Relaxed point defects in Ti3B3N (Cmcm)

Each is one defect in a periodic cell, named by the atoms that it adds and removes. Nearby atoms may have rearranged, and its site needn't be the most stable one. Unless it was free, the lattice is the bulk crystal's, which may come from another functional.

One N vacancy (B54N17Ti54), relaxed in r2SCAN:
125
Lattice="0 0 9.0448 -9.537 0 0 23.8424 -13.752 0" pbc="T T T"
Ti 14.305 -12.443 0.754
Ti 17.481 -12.434 0.754
Ti 20.667 -12.434 0.754
B 9.537 -10.595 0.754
B 12.716 -10.637 0.754
B 15.895 -10.637 0.754
Ti 9.537 -7.993 0.754
Ti 6.391 -7.865 0.754
Ti 12.683 -7.865 0.754
N 3.203 -5.856 0.754
N 6.334 -5.856 0.754
Ti 0 -3.923 0.754
Ti 3.171 -3.869 0.754
Ti 6.366 -3.869 0.754
B -4.768 -2.196 0.754
B -1.578 -2.213 0.754
B 1.578 -2.213 0.754
B -7.949 -0.449 0.754
B -4.768 -0.44 0.754
B -1.588 -0.449 0.754
Ti 4.768 -5.89 2.249
B 15.894 -13.316 2.261
B 19.074 -13.308 2.259
B 22.254 -13.316 2.261
B 12.716 -11.558 2.262
B 15.895 -11.558 2.262
B 19.074 -11.553 2.261
Ti 7.95 -9.885 2.261
Ti 11.124 -9.885 2.261
Ti 14.305 -9.888 2.26
N 4.768 -7.907 2.258
N 7.943 -7.873 2.267
N 11.131 -7.873 2.267
Ti 1.632 -5.845 2.297
Ti 7.905 -5.845 2.297
B -1.592 -3.133 2.264
B 1.592 -3.133 2.264
B 4.768 -3.115 2.26
Ti -6.359 -1.317 2.26
Ti -3.178 -1.317 2.26
Ti 0 -1.326 2.259
Ti 9.537 -7.858 3.738
Ti 14.305 -12.437 3.767
Ti 17.484 -12.439 3.769
Ti 20.664 -12.439 3.769
B 9.537 -10.638 3.769
B 12.715 -10.636 3.768
B 15.896 -10.636 3.768
Ti 6.363 -7.872 3.765
Ti 12.711 -7.872 3.765
N 3.188 -5.852 3.775
N 6.349 -5.852 3.775
N 9.537 -5.859 3.773
Ti 0 -3.87 3.751
Ti 3.182 -3.858 3.774
Ti 6.355 -3.858 3.774
B -4.768 -2.192 3.767
B -1.589 -2.199 3.768
B 1.589 -2.199 3.768
B -7.949 -0.443 3.768
B -4.768 -0.438 3.767
B -1.588 -0.443 3.768
B 15.894 -13.314 5.276
B 19.074 -13.311 5.276
B 22.254 -13.314 5.276
B 12.714 -11.557 5.276
B 15.897 -11.557 5.276
B 19.074 -11.557 5.276
Ti 7.951 -9.885 5.276
Ti 11.123 -9.885 5.276
Ti 14.305 -9.894 5.276
N 4.768 -7.91 5.276
N 7.954 -7.901 5.276
N 11.12 -7.901 5.276
Ti 1.567 -5.879 5.276
Ti 4.768 -5.892 5.276
Ti 7.97 -5.879 5.276
B -1.587 -3.12 5.276
B 1.587 -3.12 5.276
B 4.768 -3.11 5.276
Ti -6.358 -1.314 5.276
Ti -3.179 -1.314 5.276
Ti 0 -1.32 5.276
Ti 14.305 -12.437 6.785
Ti 17.484 -12.439 6.783
Ti 20.664 -12.439 6.783
B 9.537 -10.638 6.783
B 12.715 -10.636 6.784
B 15.896 -10.636 6.784
Ti 6.363 -7.872 6.787
Ti 9.537 -7.858 6.814
Ti 12.711 -7.872 6.787
N 3.188 -5.852 6.777
N 6.349 -5.852 6.777
N 9.537 -5.859 6.779
Ti 0 -3.87 6.801
Ti 3.182 -3.858 6.778
Ti 6.355 -3.858 6.778
B -4.768 -2.192 6.785
B -1.589 -2.199 6.784
B 1.589 -2.199 6.784
B -7.949 -0.443 6.784
B -4.768 -0.438 6.785
B -1.588 -0.443 6.784
B 15.894 -13.316 8.292
B 19.074 -13.308 8.293
B 22.254 -13.316 8.292
B 12.716 -11.558 8.291
B 15.895 -11.558 8.291
B 19.074 -11.553 8.291
Ti 7.95 -9.885 8.291
Ti 11.124 -9.885 8.291
Ti 14.305 -9.888 8.293
N 4.768 -7.907 8.294
N 7.943 -7.873 8.285
N 11.131 -7.873 8.285
Ti 4.768 -5.89 8.303
Ti 1.632 -5.845 8.256
Ti 7.905 -5.845 8.256
B -1.592 -3.133 8.288
B 1.592 -3.133 8.288
B 4.768 -3.115 8.292
Ti -6.359 -1.317 8.292
Ti -3.178 -1.317 8.292
Ti 0 -1.326 8.293
